Relaxed crystal structures

LaMgNSe (P3m1), relaxed in r2SCAN:
{"group": "P3m1", "cell": {"a": 3.987, "c": 6.347}, "sites": [["Mg", "1a", 0, 0, 0], ["Se", "1b", "1/3", "2/3", 0.1929], ["La", "1c", "2/3", "1/3", 0.5623], ["N", "1a", 0, 0, 0.6848]]}

La2NSeF (P3m1), relaxed in r2SCAN:
{"group": "P3m1", "cell": {"a": 4.193, "c": 7.089}, "sites": [["Se", "1a", 0, 0, 0], ["La", "1b", "1/3", "2/3", 0.302], ["N", "1c", "2/3", "1/3", 0.4113], ["F", "1b", "1/3", "2/3", 0.6593], ["La", "1c", "2/3", "1/3", 0.7311]]}

CaLaNSe (R3m), relaxed in r2SCAN:
{"group": "R3m", "cell": {"a": 3.909, "c": 19.911}, "sites": [["Se", "3a", 0, 0, 0], ["La", "3a", 0, 0, 0.7737], ["N", "3a", 0, 0, 0.497], ["Ca", "3a", 0, 0, 0.244]]}

LaYO2Se (P3m1), relaxed in r2SCAN:
{"group": "P3m1", "cell": {"a": 3.971, "c": 6.977}, "sites": [["Se", "1a", 0, 0, 0], ["La", "1b", "1/3", "2/3", 0.3024], ["O", "1c", "2/3", "1/3", 0.3995], ["O", "1b", "1/3", "2/3", 0.6465], ["Y", "1c", "2/3", "1/3", 0.7228]]}

La3O2NSe (R3m), relaxed in r2SCAN:
{"group": "R3m", "cell": {"a": 3.996, "c": 30.607}, "sites": [["Se", "3a", 0, 0, 0], ["La", "3a", 0, 0, 0.4018], ["O", "3a", 0, 0, 0.7563], ["O", "3a", 0, 0, 0.4829], ["La", "3a", 0, 0, 0.8363], ["N", "3a", 0, 0, 0.2298], ["La", "3a", 0, 0, 0.5981]]}

La4O2N2Se (R3m), relaxed in r2SCAN:
{"group": "R3m", "cell": {"a": 3.944, "c": 39.808}, "sites": [["Se", "3a", 0, 0, 0], ["La", "3a", 0, 0, 0.7199], ["O", "3a", 0, 0, 0.4031], ["O", "3a", 0, 0, 0.7828], ["La", "3a", 0, 0, 0.4654], ["N", "3a", 0, 0, 0.1785], ["La", "3a", 0, 0, 0.8725], ["N", "3a", 0, 0, 0.5857], ["La", "3a", 0, 0, 0.2803]]}

LaYO2Se (I4mm), relaxed in r2SCAN:
{"group": "I4mm", "cell": {"a": 3.92, "c": 12.467}, "sites": [["La", "2a", 0, 0, 0.3585], ["Y", "2a", 0, 0, 0.6684], ["O", "4b", 0, 0.5, 0.2539], ["Se", "2a", 0, 0, 0.0134]]}

La2NSeF (I-4m2), relaxed in r2SCAN:
{"group": "I-4m2", "cell": {"a": 4.025, "c": 12.968}, "sites": [["La", "4e", 0, 0, 0.3512], ["N", "2c", 0, 0.5, 0.25], ["F", "2d", 0, 0.5, 0.75], ["Se", "2a", 0, 0, 0]]}

La2NSeF (Cmme), relaxed in r2SCAN:
{"group": "Cmme", "cell": {"a": 12.888, "b": 5.774, "c": 5.79}, "sites": [["La", "8n", 0.3504, 0.25, 0.2161], ["N", "4a", 0.25, 0, 0], ["F", "4b", 0.25, 0, 0.5], ["Se", "4g", 0, 0.25, 0.2423]]}
